Relaxed structures from a DFT study of these cases:
- cleavage on the (100) plane of TiSi2 (Fddd); C54 structure, axes b < a < c
- the (100) surface of TiSi2 (Fddd); C54 structure, axes b < a < c, cut between atomic planes 0.62 Å apart, with Si outermost on both sides

They can include metastable forms, forms that only their symmetry keeps from distorting, and reference structures, such as a clean host or a free molecule. Many lattices were held, and may come from another functional. Learned potentials proposed many of the starting structures, and made any amorphous part.

A slab (16 Si and 8 Ti atoms), relaxed in r2SCAN with the first 6 atoms held:
24
Lattice="4.7815 0 0 2.3908 4.2572 0 0 0 29.6" pbc="T T F"
Si 2.391 0 13.045
Ti 1.195 2.129 13.765
Si 0 0 14.484
Si 3.586 2.129 15.104
Ti 2.391 0 15.823
Si 1.195 2.129 16.543
Si 0 0 6.724
Ti 2.391 0 7.62
Si 1.195 2.129 8.209
Si 0 0 9.056
Ti 3.586 2.129 9.616
Si 2.391 0 10.399
Si 1.195 2.129 10.96
Ti 0 0 11.707
Si 3.586 2.129 12.43
Si 0 0 17.158
Ti 3.586 2.129 17.88
Si 2.391 0 18.628
Si 1.195 2.129 19.189
Ti 0 0 19.972
Si 3.586 2.129 20.532
Si 2.391 0 21.379
Ti 1.195 2.129 21.968
Si 3.586 2.129 22.864

A slab (16 Si and 8 Ti atoms), relaxed in r2SCAN with the first 6 atoms held:
24
Lattice="4.7815 0 0 2.3908 4.2572 0 0 0 28.3" pbc="T T F"
Si 2.391 0 12.426
Ti 1.195 2.129 13.146
Si 0 0 13.865
Si 3.586 2.129 14.484
Ti 2.391 0 15.204
Si 1.195 2.129 15.924
Si 3.586 2.129 6.456
Ti 2.391 0 7.03
Si 1.195 2.129 7.698
Si 0 0 8.109
Ti 3.586 2.129 9.1
Si 2.391 0 9.772
Si 1.195 2.129 10.344
Ti 0 0 11.048
Si 3.586 2.129 11.83
Si 0 0 16.519
Ti 3.586 2.129 17.301
Si 2.391 0 18.006
Si 1.195 2.129 18.578
Ti 0 0 19.25
Si 3.586 2.129 20.241
Si 2.391 0 20.651
Ti 1.195 2.129 21.319
Si 0 0 21.894

A slab (16 Si and 8 Ti atoms), relaxed in r2SCAN with the first 6 atoms held:
24
Lattice="4.7815 0 0 2.3908 4.2572 0 0 0 28.2" pbc="T T F"
Ti 1.195 2.129 12.426
Si 0 0 13.146
Si 3.586 2.129 13.765
Ti 2.391 0 14.484
Si 1.195 2.129 15.204
Si 0 0 15.823
Ti 2.391 0 6.465
Si 1.195 2.129 6.849
Si 0 0 7.588
Ti 3.586 2.129 8.25
Si 2.391 0 9.1
Si 1.195 2.129 9.613
Ti 0 0 10.349
Si 3.586 2.129 11.094
Si 2.391 0 11.702
Ti 3.586 2.129 16.551
Si 2.391 0 17.265
Si 1.195 2.129 17.88
Ti 0 0 18.592
Si 3.586 2.129 19.281
Si 2.391 0 19.996
Ti 1.195 2.129 20.637
Si 0 0 21.334
Si 3.586 2.129 21.692

A slab (16 Si and 8 Ti atoms), relaxed in r2SCAN with the first 6 atoms held:
24
Lattice="4.7815 0 0 2.3908 4.2572 0 0 0 28.3" pbc="T T F"
Si 2.391 0 12.426
Ti 1.195 2.129 13.146
Si 0 0 13.865
Si 3.586 2.129 14.484
Ti 2.391 0 15.204
Si 1.195 2.129 15.924
Si 4.243 1.604 6.386
Ti 4.743 4.184 7.015
Si 1.254 2.135 7.835
Si 7.131 4.24 8.214
Ti 3.57 2.127 9.001
Si 4.79 4.236 9.788
Si 1.203 2.11 10.38
Ti 7.166 4.249 11.064
Si 3.591 2.125 11.816
Si 2.396 4.253 16.533
Ti 3.58 2.12 17.285
Si 4.789 4.239 17.969
Si 1.204 2.108 18.562
Ti 7.156 4.255 19.348
Si 3.545 2.111 20.136
Si 2.45 0.006 20.515
Ti 1.157 2.055 21.334
Si 3.048 3.733 21.964

A slab (16 Si and 8 Ti atoms), relaxed in r2SCAN with the first 6 atoms held:
24
Lattice="4.7815 0 0 2.3908 4.2572 0 0 0 28.2" pbc="T T F"
Ti 1.195 2.129 12.426
Si 0 0 13.146
Si 3.586 2.129 13.765
Ti 2.391 0 14.484
Si 1.195 2.129 15.204
Si 0 0 15.823
Si 2.449 1.34 6.165
Ti 5.832 3.334 7.176
Si 0.722 0.506 7.515
Ti 3.54 2.135 8.349
Si 2.385 0.001 9.29
Si 5.964 2.113 9.581
Ti 2.39 4.24 10.313
Si 3.598 2.12 11.133
Si 4.777 4.25 11.748
Ti 3.588 2.128 16.536
Si 2.393 0.001 17.262
Si 1.198 2.128 17.873
Ti 0 0 18.587
Si 3.589 2.131 19.26
Si 2.393 0.001 20.005
Ti 5.974 2.125 20.63
Si 2.397 4.249 21.332
Si 3.579 2.113 21.675

A slab (16 Si and 8 Ti atoms, net moment 1 μB), relaxed in r2SCAN with the first 6 atoms held:
24
Lattice="4.7815 0 0 2.3908 4.2572 0 0 0 28.3" pbc="T T F"
Si 2.393 0.001 12.425
Ti 1.198 2.129 13.145
Si 0.002 0.001 13.865
Si 3.588 2.129 14.484
Ti 2.393 0.001 15.203
Si 1.198 2.129 15.923
Si 3.018 2.61 6.407
Ti 2.433 0.089 7.029
Si 5.915 2.137 7.798
Si 0.05 0.016 8.204
Ti 3.607 2.127 9.02
Si 2.38 0.021 9.788
Si 5.972 2.142 10.364
Ti 0.008 0.004 11.06
Si 3.588 2.129 11.818
Si 0.003 0 16.53
Ti 3.582 2.125 17.289
Si 4.79 4.245 17.985
Si 1.211 2.109 18.56
Ti 4.765 0.003 19.329
Si 3.541 2.114 20.144
Si 4.848 4.25 20.55
Ti 1.158 2.041 21.319
Si 2.963 3.777 21.942

A slab (16 Si and 8 Ti atoms, net moment 0.9 μB), relaxed in r2SCAN with the first 6 atoms held:
24
Lattice="4.7815 0 0 2.3908 4.2572 0 0 0 28.3" pbc="T T F"
Si 2.391 0 12.426
Ti 1.195 2.129 13.146
Si 0 0 13.865
Si 3.586 2.129 14.484
Ti 2.391 0 15.204
Si 1.195 2.129 15.924
Si 4.157 1.648 6.405
Ti 4.742 4.169 7.027
Si 1.257 2.119 7.8
Si 7.126 4.241 8.205
Ti 3.568 2.128 9.019
Si 4.794 4.233 9.789
Si 1.199 2.111 10.367
Ti 7.166 4.248 11.061
Si 3.589 2.125 11.82
Si 2.394 4.252 16.53
Ti 3.577 2.117 17.289
Si 4.784 4.236 17.984
Si 1.205 2.1 18.561
Ti 7.152 4.252 19.33
Si 3.537 2.107 20.146
Si 4.841 4.241 20.551
Ti 1.153 2.033 21.323
Si 2.954 3.773 21.944
